Relaxed point defects in Zr4Mn3Ni2Fe3 (Amm2)

Each is one defect in a periodic cell, named by the atoms that it adds and removes. Nearby atoms may have rearranged, and its site needn't be the most stable one. Unless it was free, the lattice is the bulk crystal's, which may come from another functional.

One Zr vacancy (Fe12Mn12Ni8Zr15, net moment 53.9 μB), relaxed in r2SCAN:
47
Lattice="-8.3615 5.0501 0 8.3615 5.0501 0 0 -5.0501 -8.6952" pbc="T T T"
Mn -2.025 0 -8.667
Mn 6.308 0 -8.653
Mn -6.334 0 -8.639
Mn 2.068 0 -8.64
Ni -0.024 -3.744 -8.097
Ni -0.024 3.744 -8.097
Ni 0.017 -1.264 -8.049
Ni 0.017 1.264 -8.049
Zr -2.626 -2.558 -7.207
Fe -4.105 0 -7.204
Fe 4.192 0 -7.203
Zr -2.626 2.558 -7.207
Zr -5.742 2.37 -7.135
Zr 2.62 2.681 -7.135
Mn 0.008 -2.487 -5.944
Mn 0.008 2.487 -5.944
Zr -1.527 0 -5.781
Zr 1.631 0 -5.796
Zr -1.228 5.05 -5.787
Fe -4.105 1.272 -5.048
Fe 4.212 1.255 -5.043
Fe -4.149 3.795 -5.043
Fe 4.256 3.778 -5.048
Mn -2.016 2.539 -4.31
Mn 2.058 2.481 -4.281
Mn 6.345 2.511 -4.31
Mn -6.304 2.569 -4.281
Ni 0.007 -1.245 -3.698
Ni 0.007 1.245 -3.698
Ni 0.016 3.77 -3.651
Ni 0.016 6.33 -3.651
Zr 2.542 5.05 -3.144
Zr -2.671 0 -2.882
Zr 2.661 0 -2.855
Fe -4.162 2.528 -2.869
Fe 4.199 2.522 -2.869
Zr -2.605 5.05 -2.909
Mn 0.005 0 -1.602
Mn 0.023 5.05 -1.582
Zr -1.555 2.522 -1.436
Zr 1.621 2.546 -1.41
Zr -1.555 7.578 -1.436
Zr 1.621 7.554 -1.41
Fe -4.165 3.795 -0.686
Fe 4.175 3.788 -0.7
Fe -4.165 6.305 -0.686
Fe 4.175 6.312 -0.7

One Mn vacancy (Fe12Mn11Ni8Zr16, net moment 47.8 μB), relaxed in r2SCAN:
47
Lattice="-8.3615 5.0501 0 8.3615 5.0501 0 0 -5.0501 -8.6952" pbc="T T T"
Mn -6.303 0 -8.659
Mn -1.932 0 -8.69
Mn 1.932 0 -8.69
Mn 6.303 0 -8.659
Ni 0 -3.782 -8.023
Ni 0 -1.292 -7.954
Ni 0 1.292 -7.954
Ni 0 3.782 -8.023
Zr -2.645 -2.525 -7.222
Zr 2.645 -2.525 -7.222
Fe -4.148 0 -7.225
Fe 4.148 0 -7.225
Zr -2.645 2.525 -7.222
Zr 2.645 2.525 -7.222
Mn 0 -2.549 -5.904
Mn 0 2.549 -5.904
Zr -1.58 0 -5.756
Zr 1.58 0 -5.756
Zr -1.589 5.05 -5.788
Zr 1.589 5.05 -5.788
Fe -4.179 1.264 -5.038
Fe 4.179 1.264 -5.038
Fe -4.182 3.786 -5.038
Fe 4.182 3.786 -5.038
Mn -6.319 2.518 -4.284
Mn -2.042 2.532 -4.284
Mn 2.042 2.532 -4.284
Mn 6.319 2.518 -4.284
Ni 0 -1.257 -3.677
Ni 0 1.257 -3.677
Ni 0 3.829 -3.669
Ni 0 6.272 -3.669
Zr -2.666 0 -2.861
Zr 2.666 0 -2.861
Fe -4.181 2.525 -2.865
Fe 4.181 2.525 -2.865
Zr -2.607 5.05 -2.893
Zr 2.607 5.05 -2.893
Mn 0 0 -1.58
Zr -1.575 2.51 -1.426
Zr 1.575 2.51 -1.426
Zr -1.575 7.59 -1.426
Zr 1.575 7.59 -1.426
Fe -4.142 3.797 -0.697
Fe 4.142 3.797 -0.697
Fe -4.142 6.304 -0.697
Fe 4.142 6.304 -0.697

One Fe vacancy (Fe11Mn12Ni8Zr16, net moment 50.5 μB), relaxed in r2SCAN:
47
Lattice="-8.3615 5.0501 0 8.3615 5.0501 0 0 -5.0501 -8.6952" pbc="T T T"
Mn -6.326 -0.015 -8.65
Mn -2.036 -0.015 -8.65
Mn 2.081 0.052 -8.664
Mn 6.281 0.052 -8.664
Ni -0.005 -3.767 -8.043
Ni 0.029 -1.251 -8.044
Ni 0.005 1.283 -8.043
Ni -0.029 3.799 -8.044
Zr -2.63 -2.5 -7.183
Zr 2.641 -2.524 -7.212
Fe -4.181 -0.006 -7.208
Fe 4.181 -0.031 -7.154
Zr -2.641 2.526 -7.212
Zr 2.63 2.55 -7.183
Mn 0.005 -2.511 -5.945
Mn -0.005 2.539 -5.945
Zr -1.567 0.007 -5.777
Zr 1.58 0.003 -5.77
Zr -1.58 5.053 -5.77
Zr 1.567 5.057 -5.777
Fe -4.181 1.261 -5.033
Fe 4.181 1.253 -5.02
Fe -4.181 3.773 -5.023
Fe 4.181 3.778 -5.038
Mn -6.318 2.515 -4.288
Mn -2.043 2.515 -4.288
Mn 2.04 2.521 -4.301
Mn 6.322 2.521 -4.301
Ni 0 -1.254 -3.691
Ni 0.01 1.251 -3.703
Ni 0 3.796 -3.691
Ni -0.01 6.301 -3.703
Zr -2.631 -0.014 -2.916
Zr 2.64 -0.026 -2.859
Fe 4.181 2.505 -2.859
Zr -2.64 5.024 -2.859
Zr 2.631 5.036 -2.916
Fe -4.181 2.482 -2.834
Mn -0.019 0.012 -1.594
Mn 0.019 5.062 -1.594
Zr -1.468 2.543 -1.434
Zr 1.617 2.523 -1.426
Zr -1.617 7.573 -1.426
Zr 1.468 7.594 -1.434
Fe 4.181 3.736 -0.695
Fe -4.181 3.753 -0.66
Fe -4.181 6.29 -0.683

One Ni vacancy (Fe12Mn12Ni7Zr16, net moment 51.7 μB), relaxed in r2SCAN:
47
Lattice="-8.3615 5.0501 0 8.3615 5.0501 0 0 -5.0501 -8.6952" pbc="T T T"
Mn -6.307 0.002 -8.646
Mn -1.95 -0.044 -8.593
Mn 1.95 -0.044 -8.593
Mn 6.307 0.002 -8.646
Ni 0 -3.77 -8.11
Ni 0 1.33 -8.081
Ni 0 3.809 -8.038
Zr -2.703 -2.542 -7.202
Zr 2.703 -2.542 -7.202
Fe -4.161 -0.002 -7.204
Fe 4.161 -0.002 -7.204
Zr -2.624 2.531 -7.212
Zr 2.624 2.531 -7.212
Mn 0 -2.442 -6.092
Mn 0 2.529 -5.956
Zr -1.574 5.067 -5.772
Zr 1.574 5.067 -5.772
Zr -1.614 0.027 -5.714
Zr 1.614 0.027 -5.714
Fe -4.185 1.266 -5.026
Fe 4.185 1.266 -5.026
Fe -4.17 3.784 -5.024
Fe 4.17 3.784 -5.024
Mn -6.34 2.534 -4.327
Mn -2.038 2.522 -4.292
Mn 2.038 2.522 -4.292
Mn 6.34 2.534 -4.327
Ni 0 -1.244 -3.717
Ni 0 1.269 -3.689
Ni 0 3.804 -3.713
Ni 0 6.327 -3.741
Zr -2.667 -0.006 -2.855
Zr 2.667 -0.006 -2.855
Fe -4.189 2.518 -2.853
Fe 4.189 2.518 -2.853
Zr -2.633 5.041 -2.862
Zr 2.633 5.041 -2.862
Mn 0 5.1 -1.669
Mn 0 -0.009 -1.612
Zr -1.595 2.493 -1.425
Zr 1.595 2.493 -1.425
Zr -1.58 7.579 -1.426
Zr 1.58 7.579 -1.426
Fe -4.161 3.784 -0.678
Fe 4.161 3.784 -0.678
Fe -4.144 6.292 -0.684
Fe 4.144 6.292 -0.684
